Relaxed structures from a DFT study of antisite disorder in NiSi (Pnma); long-range order parameter 0.50, where 1 is ordered and 0 random

They can include metastable forms, forms that only their symmetry keeps from distorting, and reference structures, such as a clean host or a free molecule. Many lattices were held, and may come from another functional. Learned potentials proposed many of the starting structures, and made any amorphous part.

A periodic cell (96 Ni and 96 Si atoms), relaxed in PBEsol with the lattice free:
192
Lattice="-0.2063 7.2181 -10.5923 -9.6238 -7.3128 -5.541 -9.7469 7.644 5.3634" pbc="T T T"
Si -11.516 0.77 -14.236
Ni -12.775 2.674 -13.376
Si -8.573 2.655 -13.042
Ni -14.937 4.084 -12.67
Ni -10.583 4.12 -12.726
Ni -10.005 0.802 -12.566
Ni -12.607 0.496 -12.138
Ni -5.05 4.503 -12.076
Si -12.803 4.539 -12.035
Ni -7.445 1.052 -11.813
Si -7.376 4.42 -11.704
Si -10.832 -1.104 -11.595
Si -11.358 2.354 -11.445
Si -5.805 2.554 -11.153
Si -9.65 4.356 -10.642
Si -5.743 6.394 -10.588
Si -9.277 1.005 -10.424
Si -15.197 4.611 -10.43
Si -12.78 -0.519 -10.027
Ni -13.91 1.391 -10.028
Ni -7.926 2.912 -9.984
Ni -7.739 -0.694 -9.935
Si -12.759 3.39 -9.762
Si -12.486 6.124 -9.793
Ni -17.133 6.399 -9.847
Ni -2.097 5.874 -9.664
Ni -10.229 6.382 -9.695
Si -11.358 -2.421 -9.577
Ni -4.436 4.861 -9.506
Si -8.67 -2.879 -9.431
Si -8.075 6.918 -9.358
Ni -10.393 2.69 -9.284
Ni -4.825 2.414 -9.084
Si -6.706 1.161 -8.994
Si -19.36 6.515 -9.012
Ni -14.696 6.54 -9.031
Ni -4.043 7.476 -8.975
Si -11.233 8.434 -8.766
Ni -10.037 -4.531 -8.686
Si -6.481 4.014 -8.68
Si -16.472 8.314 -8.662
Ni -14.704 3.318 -8.561
Si -11.902 1.059 -8.483
Ni -6.81 8.667 -8.48
Ni -6.124 6.177 -8.352
Si -9.365 -0.376 -8.333
Si -11.027 4.93 -8.123
Si -16.427 5.161 -8.058
Si -6.998 -1.611 -7.954
Si -8.841 3.534 -7.722
Si -13.364 10.371 -7.67
Ni -10.262 -2.288 -7.602
Ni -12.211 3.152 -7.602
Si -3.411 5.718 -7.59
Ni -9.099 5.888 -7.573
Si -3.201 2.39 -7.515
Ni -16.897 2.954 -7.408
Si -13.054 6.683 -7.413
Ni -9.352 8.45 -7.266
Ni -14.672 8.475 -7.235
Ni -9.363 11.741 -7.159
Si -13.818 -0.369 -7.112
Ni -10.035 1.428 -7.103
Ni -4.843 3.985 -7.094
Ni -18.27 6.457 -7.077
Ni -8.176 -3.525 -6.99
Si -7.627 1.044 -6.858
Ni -5.171 1.119 -6.862
Ni -14.56 5.075 -6.793
Si -7.355 7.205 -6.829
Si -5.147 8.99 -6.683
Ni -7.216 4.759 -6.554
Ni -12.05 8.565 -6.627
Si -12.275 -2.548 -6.501
Si -10.28 -4.373 -6.4
Ni -7.385 10.042 -6.424
Si -10.902 13.262 -6.391
Ni -12.326 1.115 -6.267
Ni -2.191 4.075 -6.317
Ni -8.346 -1.036 -6.227
Si -13.905 2.937 -6.211
Si -10.628 -0.595 -6.029
Ni -5.078 6.422 -6.046
Si -10.543 6.83 -6.044
Si -10.366 10.101 -5.952
Si -5.876 -0.875 -5.896
Ni -12.164 5.035 -5.936
Si -15.698 6.842 -5.928
Ni -16.969 4.784 -5.801
Ni -8.513 2.646 -5.617
Si -6.228 2.879 -5.571
Si -11.015 3.006 -5.581
Si -12.744 11.722 -5.647
Ni -14.541 0.933 -5.279
Ni -9.61 4.784 -5.341
Si -16.208 2.559 -5.159
Si -8.858 -6.491 -5.1
Si -13.771 8.522 -5.115
Si -8.555 11.836 -5.066
Ni -12.565 -0.864 -4.974
Si -4.205 4.547 -4.961
Ni -6.581 8.037 -4.91
Si -8.809 8.41 -4.933
Si -8.566 -2.848 -4.8
Ni -7.387 -4.803 -4.73
Si -4.499 1.052 -4.657
Si -7.641 5.985 -4.601
Ni -13.752 -2.886 -4.506
Si -14.147 5.101 -4.521
Ni -10.661 1.135 -4.421
Ni -12.01 9.891 -4.379
Si -8.415 0.7 -4.334
Ni -12.228 7.054 -4.347
Ni -9.93 -4.633 -4.122
Ni -7.223 -1.146 -4.059
Ni -2.744 2.75 -4.144
Si -7.135 10.082 -4.104
Si -11.553 -2.73 -4.005
Ni -4.864 -1.365 -3.883
Ni -9.739 -1.161 -3.805
Ni -16.497 0.573 -3.839
Ni -9.797 6.671 -3.848
Si -12.824 1.034 -3.678
Ni -14.111 2.924 -3.727
Si -11.485 4.97 -3.66
Ni -5.068 3.068 -3.57
Ni -14.845 7.119 -3.642
Ni -9.496 10.215 -3.57
Ni -7.339 2.458 -3.477
Si -9.446 3.139 -3.485
Ni -16.266 4.025 -3.47
Ni -5.233 6.305 -3.535
Si -6.333 -3.119 -3.399
Ni -14.367 -0.789 -3.205
Si -11.23 11.671 -3.156
Si -1.853 0.926 -3.14
Si -17.772 2.264 -3.103
Si -11.031 8.396 -2.858
Ni -5.822 0.622 -2.772
Ni -11.633 2.802 -2.83
Si -6.796 4.608 -2.848
Si -5.915 8.413 -2.7
Ni -11.901 -0.795 -2.594
Ni -9.462 1.115 -2.153
Si -13.08 6.822 -2.165
Si -14.847 1.09 -2.113
Si -8.483 6.659 -2.104
Si -7.734 -0.552 -1.963
Si -3.97 -0.601 -2.008
Ni -9.873 4.875 -1.994
Ni -14.665 5.145 -2.025
Si -3.515 2.766 -1.946
Si -6.024 2.593 -1.561
Si -15.977 -1.102 -1.504
Ni -4.936 4.749 -1.495
Si -9.13 9.032 -1.47
Si -9.337 11.599 -1.492
Si -10.097 -0.899 -1.352
Ni -12.197 4.774 -1.39
Ni -17.028 1.039 -1.326
Ni -13.617 2.738 -1.257
Ni -8.267 3.133 -1.293
Si -15.834 3.214 -1.202
Ni -13.765 -0.761 -0.859
Si -10.531 2.963 -0.787
Ni -7.38 5.298 -0.75
Ni -7.234 7.971 -0.802
Ni -12.268 8.402 -0.685
Si -2.318 0.424 -0.561
Ni -4.496 1.148 -0.612
Si -10.774 6.483 -0.601
Ni -7.001 0.918 -0.458
Ni -11.447 0.844 -0.423
Si -10.571 10.056 0.046
Si -13.865 4.659 0.109
Ni -2.583 2.573 0.251
Si -13.6 1.121 0.363
Si -5.627 6.02 0.371
Ni -6.428 3.449 0.483
Ni -9.111 1.631 0.631
Si -8.544 6.687 0.595
Ni -9.337 4.414 0.672
Ni -12.239 3.032 0.779
Si -12.528 6.682 0.995
Ni -14.727 2.832 1.244
Si -4.718 2.357 1.377
Ni -10.448 6.516 1.847
Si -8.093 3.093 2.024
Ni -7.083 5.253 2.05
Si -11.104 4.392 2.185
Si -8.49 6.746 3.047
Ni -9.969 8.318 3.713

A periodic cell (96 Ni and 96 Si atoms), relaxed in PBEsol with the lattice free:
192
Lattice="0.1758 0.046 -10.3139 -9.693 -11.1568 0.1999 -10.0558 11.5189 0.1211" pbc="T T T"
Si -0.794 0.044 -10.191
Si -8.417 1.364 -10.113
Si -8.037 4.774 -10.127
Ni -11.635 -0.969 -9.778
Si -11.78 3.074 -9.826
Si -3.783 4.527 -9.771
Ni -12.616 7.071 -9.839
Si -14.52 -3.353 -9.696
Si -9.403 -1.353 -9.681
Si -3.433 0.791 -9.698
Si -5.749 -6.546 -9.633
Ni -7.24 -4.753 -9.519
Si -9.045 -6.239 -9.419
Ni -18.508 1.243 -9.418
Si -14.412 1.939 -9.419
Ni -13.68 4.234 -9.388
Si -3.852 -2.68 -9.273
Si -9.378 8.539 -9.336
Si -17.29 -0.744 -9.227
Ni -7.32 -0.537 -9.159
Si -6.752 3.028 -9.17
Ni -11.867 -8.376 -9.012
Ni -7.567 -7.963 -9.019
Ni -12.723 -4.51 -8.987
Ni -8.245 6.697 -9.046
Ni -4.591 2.611 -8.846
Ni -15.216 -1.463 -8.682
Si -9.735 2.634 -8.643
Si -11.292 -2.778 -8.545
Si -6.4 -2.76 -8.51
Ni -2.331 -0.9 -8.468
Si -11.584 0.951 -8.488
Ni -4.699 -4.893 -8.414
Si -9.721 -8.58 -8.289
Ni -4.799 -0.748 -8.312
Si -11.603 8.459 -8.259
Ni -9.829 10.48 -8.34
Ni -10.304 -4.765 -8.192
Si -6.186 1.013 -8.007
Si -16.767 1.415 -8.034
Ni -7.014 4.894 -8.026
Si -12.658 5.756 -8.033
Ni -10.497 6.45 -8
Si -6.168 7.057 -7.997
Si -13.148 -0.875 -7.918
Ni -15.347 3.251 -7.833
Ni -4.513 5.235 -7.675
Ni -7.62 8.848 -7.702
Si -11.86 -6.317 -7.567
Si -1.89 1.154 -7.504
Ni -6.702 -6.165 -7.445
Si -8.193 -4.411 -7.444
Ni -14.729 0.779 -7.426
Si -9.237 4.664 -7.419
Si -8.671 -0.664 -7.309
Si -13.005 3.336 -7.266
Ni -9.151 -6.635 -7.032
Ni -4.532 -2.86 -7.021
Ni -18.723 1.411 -6.863
Ni -3.19 2.998 -6.856
Ni -10.051 1.256 -6.751
Si -8.01 2.214 -6.76
Ni -5.75 3.158 -6.783
Ni -9.797 8.491 -6.845
Ni -9.892 -2.729 -6.696
Si -7.301 -8.224 -6.626
Si -15.742 -0.974 -6.509
Ni -8.12 6.588 -6.536
Ni -12.533 1.116 -6.38
Ni -11.411 4.798 -6.365
Si -13.741 -4.001 -6.304
Si -3.17 -0.635 -6.331
Ni -7.179 -2.797 -6.237
Si -12.208 -2.233 -6.173
Ni -4.955 0.758 -6.164
Si -5.64 -4.689 -6.088
Si -18.331 -0.726 -6.079
Ni -12.121 8.926 -6.118
Ni -10.34 -8.67 -5.991
Ni -13.305 6.647 -6.037
Ni -0.75 -0.255 -5.901
Si -5.893 5.391 -5.858
Si -10.684 -4.822 -5.848
Ni -15.746 -3.028 -5.666
Si -5.449 -1.377 -5.673
Si -14.703 2.312 -5.735
Ni -7.74 4.149 -5.744
Ni -14.811 4.593 -5.708
Si -10.772 6.879 -5.652
Si -10.485 -0.612 -5.618
Si -7.424 -0.143 -5.358
Ni -16.766 0.996 -5.435
Ni -12.761 -5.746 -5.268
Si -11.135 2.827 -5.273
Si -7.73 -6.225 -5.242
Ni -2.648 1.201 -5.012
Si -4.583 2.636 -4.92
Si -3.809 -3.04 -4.815
Ni -14.513 0.145 -4.834
Ni -6.825 1.947 -4.802
Ni -8.226 8.489 -4.85
Si -8.742 -9.611 -4.697
Si -11.868 -7.716 -4.731
Si -8.861 -2.608 -4.696
Si -9.47 5.024 -4.735
Si -10.364 9.167 -4.675
Ni -9.891 -6.597 -4.558
Si -12.722 5.166 -4.511
Si -9.166 1.416 -4.378
Ni -12.281 -0.931 -4.256
Ni -16.735 3.272 -4.274
Ni -7.354 6.075 -4.214
Ni -2.282 -1.353 -4.084
Si -16.522 -1.042 -4.118
Ni -14.661 -4.418 -4.039
Ni -7.099 -4.323 -4.033
Si -12.745 1.324 -4.014
Ni -4.594 -5.092 -3.901
Si -14.136 -2.2 -3.849
Ni -6.887 -1.749 -3.832
Ni -12.101 7.395 -3.848
Ni -18.668 -0.233 -3.705
Si -9.384 -4.74 -3.615
Ni -9.739 -0.785 -3.507
Si -1.033 0.4 -3.518
Si -7.531 3.728 -3.472
Si -14.571 3.964 -3.511
Ni -9.664 6.992 -3.449
Si -12.645 -4.523 -3.277
Si -4.462 -1.197 -3.273
Si -15.462 1.573 -3.31
Si -6.233 0.478 -3.166
Ni -9.798 3.284 -3.191
Ni -12.35 3.396 -3.154
Ni -10.367 -8.563 -3.117
Si -6.538 -6.325 -3.027
Ni -11.872 -6.566 -2.857
Si -11.245 -2.479 -2.91
Si -3.252 2.382 -2.874
Ni -5.54 2.824 -2.823
Si -7.412 7.845 -2.809
Si -5.5 -3.317 -2.663
Si -8.13 -8.318 -2.605
Si -10.838 5.21 -2.573
Ni -15.118 -0.681 -2.466
Si -5.704 5.334 -2.486
Ni -8.976 -2.944 -2.394
Si -10.566 9.019 -2.292
Ni -9.185 1.129 -1.998
Ni -8.171 5.393 -1.981
Si -9.752 -6.544 -1.934
Si -8.015 -0.936 -1.927
Ni -10.887 -4.486 -1.759
Ni -14.713 -3.344 -1.753
Ni -12.852 -1.32 -1.765
Si -2.434 -0.769 -1.815
Si -17.272 -0.03 -1.779
Si -13.539 6.892 -1.762
Ni -9.112 -10.251 -1.734
Si -11.261 2.074 -1.719
Ni -4.417 0.543 -1.626
Si -7.424 -4.442 -1.523
Ni -11.36 7.111 -1.537
Si -10.86 -0.281 -1.417
Ni -14.934 5.13 -1.367
Si -13.891 3.067 -1.312
Ni -3.97 -2.298 -1.23
Ni -2.052 1.407 -1.206
Ni -7.6 3.038 -1.18
Ni -13.296 -5.413 -1.129
Ni -15.335 1.278 -1.096
Ni -7.568 -6.708 -0.989
Ni -6.804 0.697 -1.031
Ni -8.99 7.642 -1.042
Ni -12.356 4.872 -0.909
Si -11.883 -7.382 -0.786
Ni -9.286 10.163 -0.766
Ni -16.501 -1.957 -0.738
Si -5.34 2.491 -0.668
Ni -10.056 3.76 -0.694
Si -12.487 -3.246 -0.588
Si -6.909 6.771 -0.568
Si -17.229 2.305 -0.464
Ni -5.435 -4.006 -0.426
Ni -12.838 1.028 -0.377
Ni -9.83 -8.203 -0.246
Ni -7.757 -2.528 -0.24
Si -5.652 -1.1 -0.214
Si -14.428 -0.748 -0.238
Ni -11.591 9.291 -0.116
Si -9.623 -3.909 0.07
Si -10.466 5.925 0.126

A periodic cell (96 Ni and 96 Si atoms), relaxed in PBEsol with the lattice free:
192
Lattice="5.4878 0.1861 -10.4929 9.7649 7.9333 4.5804 4.5545 -15.2023 -0.2059" pbc="T T T"
Ni 7.695 -4.602 -9.698
Ni 10.174 -11.962 -9.581
Ni 8.24 -0.078 -9.385
Ni 10.074 -5.225 -9.184
Ni 5.564 -0.494 -8.834
Ni 7.09 -2.323 -8.664
Si 8.89 -13.867 -8.633
Si 8.388 -6.526 -8.649
Si 8.518 -10.836 -8.395
Si 9.177 -3.179 -8.405
Si 8.868 1.788 -8.138
Ni 8.686 -8.62 -7.853
Si 13.719 -9.577 -7.847
Si 10.958 -8.682 -7.733
Ni 6.332 -6.287 -7.601
Si 11.644 2.868 -7.488
Si 10.565 -12.408 -7.411
Si 6.844 -4.156 -7.448
Si 11.172 -4.752 -7.264
Si 7.471 -0.314 -7.236
Si 10.751 -0.334 -7.027
Si 5.505 -1.899 -6.921
Ni 10.062 -6.721 -6.845
Ni 13.411 -5.274 -6.831
Ni 10.582 -2.599 -6.779
Si 14.184 2.72 -6.665
Ni 9.846 -10.418 -6.522
Ni 7.176 -10.006 -6.53
Si 12.891 -3.042 -6.37
Ni 5.391 0.664 -6.442
Ni 12.529 1.022 -6.45
Ni 8.017 -2.548 -6.334
Si 14.385 7.355 -6.319
Si 12.174 -11.04 -6.221
Si 12.365 -7.246 -6.238
Ni 10.184 1.76 -6.208
Si 8.011 -6.145 -6.139
Ni 7.732 1.812 -6.103
Ni 12.803 5.73 -6.132
Si 7.797 -13.955 -5.895
Si 15.386 -6 -5.869
Si 10.805 4.669 -5.807
Ni 13.535 -9.254 -5.587
Ni 9.475 -4.5 -5.596
Si 13.968 -0.579 -5.575
Si 8.994 -8.515 -5.522
Ni 8.952 -0.369 -5.508
Si 15.738 -8.213 -5.263
Si 17.516 -0.81 -5.344
Si 15.933 1.372 -5.346
Ni 6.347 -11.998 -5.158
Si 15.532 -2.551 -5.176
Ni 11.836 -1.258 -5.201
Ni 12.58 3.373 -5.168
Si 8.58 -11.738 -5.109
Ni 6.942 -7.754 -5.032
Si 5.304 -6.164 -5.04
Si 4.109 -0.998 -5.007
Ni 12.023 -5.174 -4.917
Si 6.404 -3.501 -4.908
Ni 6.403 -1.117 -4.945
Ni 17.033 -4.535 -4.807
Si 9.816 -2.283 -4.67
Ni 14.393 -4.419 -4.558
Ni 15.004 3.413 -4.617
Si 10.635 -10.447 -4.382
Si 10.216 -6.345 -4.418
Si 6.474 -9.814 -4.35
Si 6.345 1.161 -4.26
Si 13.812 5.33 -4.213
Ni 11.661 1.424 -4.108
Si 9.248 1.477 -4.118
Ni 7.545 -5.416 -4.012
Ni 15.646 -0.558 -3.993
Si 12.371 -8.148 -3.948
Si 12.541 -3.085 -3.918
Ni 7.627 3.099 -3.912
Ni 10.201 3.576 -3.927
Ni 2.442 0.061 -3.83
Ni 4.806 -8.123 -3.707
Ni 10.095 -8.399 -3.492
Si 9.304 -4.188 -3.35
Si 8.051 -0.806 -3.382
Si 13.873 1.546 -3.435
Ni 5.283 -4.622 -3.288
Ni 12.995 -0.489 -3.317
Ni 10.361 -0.425 -3.314
Si 6.192 -13.222 -3.186
Ni 9.832 -12.437 -3.164
Si 13.177 -10.257 -3.229
Si 13.49 -6.113 -3.244
Ni 7.557 -11.352 -2.988
Si 7.779 -7.7 -3.005
Si 16.2 -7.945 -2.895
Ni 14.499 -2.462 -2.899
Si 16.018 -4.146 -2.846
Si 12.158 3.295 -2.775
Si 4.303 0.697 -2.747
Ni 11.438 -4.81 -2.552
Ni 5.342 -10.218 -2.367
Ni 6.02 -0.743 -2.377
Si 9.491 -10.296 -2.287
Si 2.802 -1.721 -2.324
Ni 9.265 -6.16 -2.218
Si 4.919 -2.738 -2.152
Ni 9.459 -2.301 -2.174
Ni 7.664 1.316 -2.153
Si 4.641 -6.441 -2.086
Ni 14.484 3.449 -2.067
Ni 13.034 5.477 -2.052
Ni 13.904 -8.216 -2.035
Ni 10.291 1.749 -2.014
Si 11.224 -7.279 -1.892
Ni 11.999 -2.28 -1.947
Si 10.744 5.091 -1.878
Si 6.959 -5.504 -1.802
Si 3.837 -8.642 -1.676
Ni 15.34 -6.172 -1.675
Ni 14.736 -0.128 -1.714
Si 13.607 -4.101 -1.581
Ni 7.077 3.832 -1.501
Ni 6.242 -7.882 -1.318
Si 7.366 -2.244 -1.272
Ni 2.479 0.45 -1.315
Si 8.343 -12.743 -1.23
Si 7.266 -10.012 -1.163
Si 9.167 -0.121 -1.211
Ni 12.81 1.688 -1.222
Ni 6.111 -12.274 -1.084
Ni 8.964 -8.419 -1.105
Ni 3.832 -4.611 -1.141
Ni 12.891 -6.146 -0.997
Ni 2.489 -6.951 -0.864
Si 9.636 -4.223 -0.888
Si 12.801 -9.764 -0.678
Si 12.775 -0.551 -0.744
Si 8.851 2.773 -0.577
Si 6.162 1.935 -0.469
Ni 14.148 -2.318 -0.4
Si 4.657 -0.326 -0.383
Ni 11.083 3.382 -0.368
Ni 3.488 -2.358 -0.161
Si 1.337 -1.725 -0.23
Ni 11.72 -3.934 -0.123
Si 10.783 -1.87 -0.081
Ni 7.052 -0.228 -0.092
Si 13.35 3.909 -0.101
Si 10.34 -10.11 -0.012
Ni 7.499 -4.139 -0.048
Si 4.975 -10.09 0.051
Si 9.673 -6.536 0.083
Si 5.545 -14.148 0.185
Ni 11.639 -8.017 0.199
Si 10.97 1.084 0.161
Ni 11.915 5.645 0.168
Si 14.41 -7.17 0.266
Si 5.387 -3.605 0.26
Si 6.389 -6.387 0.455
Ni 4.477 -7.938 0.596
Ni 13.941 -4.635 0.682
Ni 6.878 -9.031 0.929
Ni 9.418 -0.478 1.016
Ni 4.703 3.103 0.997
Si 7.008 -11.48 1.068
Si 12.065 -5.941 1.126
Ni 7.286 3.328 1.052
Si 9.977 4.734 1.076
Si 7.441 -2.018 1.32
Ni 9.558 -8.363 1.377
Ni 12.573 2.226 1.356
Ni 12.656 -2.211 1.507
Ni 5.182 -1.614 1.464
Ni 5.472 0.837 1.627
Si 7.81 1.066 1.724
Ni 9.685 2.511 1.66
Si 8.49 -4.183 1.93
Si 10.804 -3.677 1.921
Si 7.96 -7.056 2.056
Si 7.898 5.689 2.086
Ni 10.351 6.702 2.214
Ni 10.38 -10.433 2.278
Ni 10.019 -5.872 2.27
Si 11.124 -0.911 2.585
Ni 14.007 -6.17 2.659
Ni 11.588 -7.587 2.815
Si 13.669 -3.874 2.855
Ni 9.158 -2.164 3.023
Si 11.365 3.121 3.14
Ni 9.439 0.463 3.252
Ni 9.592 4.59 3.393
Si 11.987 -5.428 3.637
Ni 11.738 -2.927 3.809
